Relaxed crystal structures

HfGaAl2 (I4/mmm), relaxed in r2SCAN:
{"group": "I4/mmm", "cell": {"a": 3.886, "c": 9.008}, "sites": [["Hf", "2a", 0, 0, 0], ["Ga", "2b", 0, 0, 0.5], ["Al", "4d", 0, 0.5, 0.25]]}

HfAl3 (Pm-3m), relaxed in PBEsol:
{"group": "Pm-3m", "cell": {"a": 4.054}, "sites": [["Hf", "1a", 0, 0, 0], ["Al", "3c", 0, 0.5, 0.5]]}

AlHfTe2 (P-3m1), relaxed in r2SCAN:
{"group": "P-3m1", "cell": {"a": 3.918, "c": 8.172}, "sites": [["Hf", "1a", 0, 0, 0], ["Al", "1b", 0, 0, 0.5], ["Te", "2d", "1/3", "2/3", 0.2228]]}

LiHfAl2 (Fm-3m), relaxed in PBEsol:
{"group": "Fm-3m", "cell": {"a": 6.499}, "sites": [["Hf", "4a", 0, 0, 0], ["Li", "4b", 0.5, 0.5, 0.5], ["Al", "8c", 0.25, 0.25, 0.25]]}
